Relaxed structures from a DFT study of an In dangling bond (backed by two P and one O) near the interface of Al2O3 on In-terminated InP(001)

They can include metastable forms and reference structures, such as a clean host or a free molecule. Learned potentials proposed many of the starting structures, and made any amorphous part.

A periodic cell (Al116H3In112O196P96, charge +1), relaxed in HSE06:
523
Lattice="11.8136 11.8136 0 -11.8136 11.8136 0 0.3338 0.4991 31.6408" pbc="T T T"
In -5.381 5.708 0.011
In -5.382 17.521 0.013
O -3.939 10.817 0.102
O 7.872 10.814 0.105
In -11.3 11.94 0.075
In 0.513 11.941 0.073
In -2.834 3.059 0.154
In 2.746 3.317 0.233
In -0.322 6.307 0.172
In -2.832 14.873 0.156
In 2.747 15.134 0.233
In -0.322 18.121 0.173
In -5.738 11.835 0.435
In 6.074 11.835 0.436
In -2.894 9.218 0.9
In 8.919 9.217 0.902
In -8.876 9.088 0.981
In 2.935 9.088 0.982
P 4.52 4.74 1.569
P 4.521 16.555 1.569
P -1.523 4.647 1.702
P -4.394 13.578 1.708
P 7.42 13.578 1.708
P -1.522 16.46 1.702
P 1.546 1.707 1.823
P 1.364 7.415 1.848
P -4.493 7.474 1.777
P 7.32 7.473 1.778
P 1.547 13.521 1.821
P 1.365 19.23 1.847
P -1.176 10.762 1.864
P 10.637 10.761 1.864
P -7.262 10.626 2.044
P 4.55 10.626 2.045
In -5.909 15.075 3.149
In 0.012 3.194 3.185
In 3.066 6.073 3.22
In -2.842 12.112 3.208
In 8.972 12.112 3.208
In 0.014 15.007 3.184
In 5.906 15.076 3.15
In 3.066 17.887 3.221
In -2.96 6.087 3.26
In 0.048 9.107 3.319
In -2.959 17.9 3.26
In 0.049 20.92 3.319
In -5.832 8.982 3.366
In 5.981 8.982 3.367
In -8.834 12.139 3.382
In 2.979 12.14 3.383
P -4.426 4.635 4.745
P 1.547 4.621 4.689
P -1.448 7.579 4.723
P -4.311 10.565 4.69
P 7.502 10.565 4.689
P -7.273 13.587 4.748
P -1.439 13.584 4.75
P 4.54 13.587 4.748
P -4.426 16.448 4.744
P 1.547 16.434 4.688
P -1.448 19.393 4.722
P -1.439 1.771 4.751
P -7.386 7.581 4.787
P 4.428 7.58 4.786
P -10.258 10.559 4.795
P 1.556 10.558 4.795
In 0.036 0.251 6.194
In -2.922 3.199 6.23
In 3.008 3.189 6.215
In -5.863 6.123 6.228
In 0.079 6.122 6.167
In 5.95 6.122 6.227
In -2.884 9.086 6.202
In 8.93 9.087 6.202
In -5.811 12.037 6.171
In 6.003 12.037 6.171
In 0.036 12.064 6.192
In -2.923 15.013 6.227
In 3.009 15.003 6.215
In 0.079 17.937 6.166
In -8.804 9.098 6.269
In 3.01 9.097 6.268
P 1.533 1.707 7.685
P -1.409 4.671 7.678
P 4.475 4.656 7.706
P -4.378 7.624 7.681
P 1.521 7.6 7.697
P 7.436 7.622 7.68
P -7.297 10.586 7.689
P -1.419 10.569 7.681
P 4.518 10.584 7.689
P 10.393 10.569 7.682
P -4.371 13.509 7.7
P 1.532 13.52 7.684
P 7.442 13.508 7.702
P -1.412 16.486 7.676
P 4.475 16.47 7.707
P 1.518 19.415 7.697
In -2.884 6.152 9.142
In 0.056 15 9.15
In -2.882 17.969 9.142
In 0.056 3.185 9.155
In 3.007 6.135 9.165
In -5.846 9.095 9.165
In 0.045 9.089 9.153
In 5.97 9.094 9.166
In -8.8 12.048 9.154
In -2.887 12.036 9.163
In 3.016 12.048 9.151
In 8.926 12.036 9.167
In -5.85 14.996 9.159
In 5.963 14.996 9.161
In 3.006 17.951 9.163
In 0.045 20.905 9.155
P -1.407 1.701 10.643
P -4.361 4.677 10.621
P 1.518 4.68 10.644
P -7.314 7.597 10.639
P -1.41 7.607 10.648
P 4.503 7.592 10.643
P -10.299 10.578 10.629
P -4.363 10.562 10.647
P 1.52 10.574 10.626
P 7.45 10.557 10.65
P -7.33 13.531 10.641
P -1.405 13.513 10.643
P 4.481 13.529 10.639
P -4.361 16.491 10.622
P 1.514 16.493 10.639
P -1.414 19.424 10.651
In -2.876 3.21 12.084
In 2.996 3.2 12.09
In -5.819 6.14 12.126
In 0.052 6.136 12.147
In 6.001 6.141 12.131
In -2.902 9.064 12.107
In 2.977 9.058 12.057
In 8.919 9.075 12.119
In 0.062 12.039 12.136
In 11.864 12.038 12.143
In -5.828 12.068 12.092
In 5.992 12.074 12.093
In -2.872 15.025 12.077
In 2.999 15.022 12.084
In 0.062 17.961 12.141
In 2.974 20.875 12.055
P -7.346 10.544 13.473
P 4.473 10.539 13.47
P 1.504 1.776 13.587
P -1.413 4.643 13.626
P 4.499 4.651 13.587
P -4.315 7.578 13.638
P 1.528 7.632 13.623
P -1.437 10.532 13.6
P 10.356 10.553 13.614
P -4.337 13.575 13.565
P 1.514 13.583 13.587
P 7.465 13.576 13.562
P -1.41 16.459 13.623
P 4.493 16.465 13.576
P 1.524 19.455 13.626
P 7.5 7.576 13.651
In -5.829 9.156 14.95
In -8.786 12.053 14.9
In 3.056 12.06 14.905
In 2.996 6.099 15.043
In 6 9.176 14.96
In -2.894 12.059 15.017
In 3.02 17.936 15.031
In -0.04 9.011 15.118
In 8.912 12.102 15.057
In -5.876 14.964 15.055
In 0.059 15.033 15.141
In 5.953 14.989 15.062
In -0.036 20.858 15.113
In 0.024 3.189 15.162
In -2.858 6.068 15.164
In -2.803 17.925 15.16
P 4.606 7.582 16.422
P 1.422 10.733 16.361
P 4.655 13.279 16.449
P 4.607 19.404 16.441
P 1.408 22.569 16.38
P -4.535 10.757 16.455
P 7.277 10.768 16.468
P -7.177 13.276 16.455
P 1.559 4.687 16.591
P -1.327 13.4 16.632
P 10.394 13.465 16.642
P 7.428 16.39 16.634
P 1.587 16.506 16.584
P -1.32 7.443 16.734
P -4.382 16.432 16.664
P -1.297 19.275 16.749
In 2.961 20.937 17.44
In -3.004 9.102 17.539
In 2.96 9.099 17.453
In 8.81 9.114 17.54
In -8.78 14.74 17.662
In 3.05 14.729 17.652
In -3.239 14.478 17.803
In -5.501 6.425 17.962
In 6.258 6.468 18.004
In 0.298 0.449 18.178
In 0.407 12.174 18.23
In 8.82 14.785 18.161
O 1.486 7.934 18.362
O 1.488 19.775 18.358
In 0.467 6.15 18.46
In -5.848 12.067 18.453
In 6.036 12.151 18.468
In 0.55 17.966 18.467
O -4.529 8.102 18.593
O 7.289 8.108 18.604
O 1.491 2.029 18.782
O 1.493 13.84 18.775
O -4.101 13.161 19.122
O 7.752 13.208 19.148
O -7.401 15.111 19.162
O 4.405 15.12 19.161
H -2.233 4.036 19.288
O -9.138 10.128 19.307
O 2.658 10.133 19.303
O -3.204 10.221 19.35
O 8.611 10.226 19.353
O 3.357 5.973 19.675
O 3.289 17.768 19.683
Al 1.295 8.972 19.754
O -6.197 10.238 19.802
O 5.617 10.243 19.806
O -7.526 12.466 19.763
O 4.297 12.48 19.753
Al 1.3 20.811 19.752
O 0.666 4.584 19.908
Al -4.686 9.276 19.92
Al 7.126 9.293 19.926
O 0.613 16.385 19.901
Al 4.56 4.796 20.015
O -0.408 9.332 19.993
Al 4.533 16.622 20.01
O -5.774 17.613 19.974
O 5.997 17.64 19.954
O -0.402 21.154 20.006
O -0.303 11.775 20.109
O 11.5 11.787 20.088
Al 1.09 2.907 20.245
Al 1.082 14.717 20.238
Al -1.736 10.638 20.332
Al 10.078 10.646 20.333
Al -7.868 10.822 20.342
Al 3.955 10.831 20.324
O -0.114 6.931 20.616
O -0.112 18.744 20.618
Al -7.468 14.021 20.75
Al 4.346 14.031 20.75
O -0.436 2.457 21.009
Al -3.89 13.216 20.954
Al 7.925 13.221 20.963
O -0.456 14.267 20.986
O 2.244 8.306 21.098
O -5.593 13.974 21.106
O 6.213 13.981 21.125
O 2.235 20.129 21.102
O 2.566 2.915 21.231
Al 3.045 6.779 21.153
O 2.549 14.733 21.226
Al 3.021 18.595 21.161
O -2.329 12.246 21.322
O 9.489 12.248 21.337
Al 0.393 5.479 21.396
O -4.702 8.212 21.379
O 7.117 8.217 21.381
Al 0.381 17.291 21.396
Al -5.669 6.695 21.535
Al 6.16 6.699 21.547
Al -0.882 8.318 21.496
Al -0.877 20.136 21.498
O -2.287 9.515 21.593
O -3.302 14.874 21.615
O -7.092 15.799 21.594
O 4.7 15.808 21.59
O -2.283 21.331 21.595
O 8.494 14.858 21.698
Al -0.483 12.605 21.813
Al 11.333 12.602 21.805
O -8.666 10.628 21.994
O 3.147 10.629 21.981
Al -1.595 3.24 22.138
O 2.061 5.621 22.129
O 4.499 6.88 22.141
O -4.549 11.94 22.13
O 7.263 11.944 22.14
Al -1.593 15.05 22.134
Al -5.177 15.473 22.11
Al 6.655 15.467 22.13
O 2.042 17.432 22.135
O 4.484 18.691 22.135
O -7.569 12.957 22.342
O 4.236 12.961 22.34
O -0.94 4.873 22.401
O -0.95 16.683 22.4
O -10.609 12.702 22.55
O 1.203 12.704 22.546
O -4.936 17.23 22.547
O 6.867 17.234 22.544
Al 3.012 4.054 22.602
O -1.989 7.366 22.627
Al 2.126 9.235 22.623
Al 3.011 15.87 22.596
O -1.988 19.179 22.626
Al 2.12 21.05 22.632
Al -3.383 8.544 22.676
O 0.307 9.034 22.67
Al -3.379 20.361 22.677
O 0.304 20.847 22.683
Al -5.897 12.858 22.817
Al 5.91 12.864 22.817
Al -2.903 11.499 23.006
Al 8.91 11.504 23.013
Al -8.998 12.116 23.003
Al 2.815 12.11 22.996
O -1.01 11.433 23.189
O 10.808 11.44 23.198
O -0.886 2.276 23.447
O -0.885 14.077 23.431
O -5.335 14.462 23.55
O 6.451 14.465 23.572
Al -1.624 6.007 23.656
Al -1.624 17.823 23.658
O 1.56 3.704 23.767
O 2.847 8.079 23.78
O -3.315 9.961 23.846
O 8.501 9.961 23.85
O 1.561 15.514 23.77
O 2.845 19.893 23.784
O 4.1 4.726 23.873
O 4.095 16.541 23.876
Al 0.982 2.018 23.96
Al 3.773 6.54 23.982
O -4.248 7.689 24.019
Al -0.083 10.198 23.97
Al 0.995 13.826 23.962
Al 3.772 18.354 23.988
O -4.25 19.499 24.017
Al -0.084 22.015 23.978
O -3.035 12.91 24.146
Al -4.65 6.002 24.247
O 1.748 10.308 24.222
O 8.773 12.907 24.16
Al -4.641 17.81 24.249
O 1.747 22.124 24.23
O -2.945 5.181 24.447
O -2.941 16.989 24.447
O -9.07 13.025 24.545
O 2.741 13.016 24.544
O -0.148 6.339 24.598
O -5.708 12.232 24.584
O 6.098 12.227 24.587
O -0.149 18.151 24.598
Al -4.534 13.535 24.795
Al 7.271 13.532 24.802
Al 1.128 5.085 24.874
O 5.269 6.822 24.867
Al 1.13 16.898 24.872
O 5.273 18.648 24.859
Al -1.586 13.445 25.111
Al 10.227 13.447 25.115
Al 2.36 8.95 25.244
Al 2.36 20.765 25.248
Al -3.68 8.945 25.287
Al 8.133 8.943 25.288
O 0.199 1.416 25.418
O 2.566 5.932 25.384
O -0.856 9.553 25.408
O 0.198 13.227 25.412
Al 4.981 16.342 25.391
Al -6.834 16.365 25.397
O -5.092 16.555 25.415
O 6.719 16.558 25.413
O 2.563 17.75 25.386
O -0.857 21.366 25.415
O -5.49 9.562 25.588
O 6.323 9.556 25.59
O -2.408 7.578 25.753
O -2.41 19.388 25.751
Al -3.361 4.123 25.906
Al -0.493 7.752 25.876
Al -3.358 15.935 25.908
Al -0.492 19.566 25.877
O -1.659 3.317 25.983
O -1.655 15.129 25.977
Al -6.441 8.157 26.055
Al 5.372 8.152 26.058
Al -5.771 11.238 26.064
Al 6.042 11.233 26.066
Al -8.168 13.203 26.067
Al 3.646 13.191 26.067
O -7.255 14.773 26.133
O 4.559 14.759 26.134
O -4.035 14.299 26.236
O 7.774 14.301 26.241
O 1.205 8.302 26.376
O 3.691 8.736 26.355
O 1.205 20.114 26.379
O 3.692 20.551 26.357
O 0.994 4.273 26.456
O -2.129 12.273 26.493
O 9.686 12.275 26.501
O 0.995 16.085 26.454
O -7.28 11.816 26.742
O 4.532 11.806 26.747
O -3.256 9.716 26.887
O 8.557 9.714 26.889
Al -1.581 10.512 26.883
Al 10.232 10.513 26.887
Al 0.709 0.97 27.003
O 4.458 5.317 27.017
Al 0.708 12.783 27
O 4.459 17.123 27.007
Al 2.577 5.076 27.147
Al 2.579 16.889 27.144
Al -0.445 3.586 27.249
O -0.756 6.53 27.205
Al -2.52 6.639 27.239
O -5.284 7.447 27.247
O 0.209 11.169 27.24
Al -0.444 15.4 27.247
O -0.755 18.344 27.205
Al -2.519 18.452 27.24
O 0.212 22.983 27.243
O 6.529 7.446 27.251
O -9.463 13.242 27.31
O 2.349 13.238 27.308
O -3.21 5.047 27.442
O -4.915 12.083 27.413
O 6.898 12.082 27.414
O -3.206 16.859 27.443
Al -3.427 13.1 27.598
Al 8.385 13.102 27.6
Al 2.565 8.078 27.744
Al 2.566 19.89 27.745
Al 4.772 15.448 27.894
Al -7.041 15.452 27.895
O -0.313 13.804 28.046
O -0.311 1.991 28.051
O 1.895 6.419 28.108
O 1.896 18.231 28.109
Al -4.174 8.857 28.25
Al 5.521 6.32 28.27
Al 7.639 8.857 28.252
Al 5.522 18.131 28.263
O 3.034 3.784 28.367
O -1.025 9.422 28.417
O 3.033 15.595 28.364
O -1.025 21.237 28.421
O 4.127 7.543 28.533
Al -6.457 12.169 28.538
Al 5.356 12.167 28.539
O 4.128 19.351 28.531
Al 0.244 6.129 28.563
O -5.739 9.674 28.631
O 6.075 9.675 28.633
O -6.963 13.885 28.629
O 4.85 13.882 28.63
O -5.691 16.435 28.643
O 6.121 16.434 28.64
Al 0.244 17.942 28.563
O -2.995 7.473 28.66
O -2.995 19.285 28.661
O -0.164 4.426 28.825
O 1.974 9.523 28.846
Al 0.382 10.365 28.772
O -3.29 14.494 28.751
O 8.525 14.494 28.754
O -0.164 16.238 28.824
O 1.975 21.335 28.847
Al 0.384 22.178 28.775
Al -8.781 13.73 28.939
Al 3.031 13.728 28.938
Al -3.966 16.067 28.916
Al 7.847 16.067 28.914
O -2.626 12.135 29.046
O 9.186 12.135 29.051
O -8.15 11.94 29.331
O 3.661 11.94 29.333
Al -1.172 13.035 29.425
Al 10.641 13.034 29.427
Al -6.663 8.544 29.561
Al 5.15 8.547 29.564
Al -1.821 8.398 29.673
O -3.35 9.545 29.75
Al -1.821 20.211 29.674
O -0.355 7.107 29.817
O 8.463 9.543 29.752
O -0.356 18.919 29.817
O -5.734 7.076 29.938
O 6.078 7.078 29.942
O -0.039 11.708 29.904
O -0.039 23.522 29.906
Al -8.81 10.497 29.959
Al 3.001 10.497 29.96
Al -3.797 11.205 29.986
Al 8.016 11.204 29.988
O -5.392 12.03 30.025
O 6.421 12.028 30.028
O 1.712 2.143 30.146
O 1.71 13.956 30.144
Al 0.549 3.489 30.182
Al 0.549 15.303 30.181
O -3.726 4.823 30.628
O -3.725 16.636 30.63
O -0.931 2.491 30.728
O -7.666 9.363 30.702
O 4.146 9.365 30.704
O -0.931 14.305 30.726
H 4.254 14.86 30.848
H -7.557 14.854 30.852
O 1.266 4.728 31.207
O 1.266 16.542 31.206
O -1.458 8.438 31.426
O -9.707 10.834 31.425
O 2.103 10.833 31.426
O -1.457 20.251 31.427
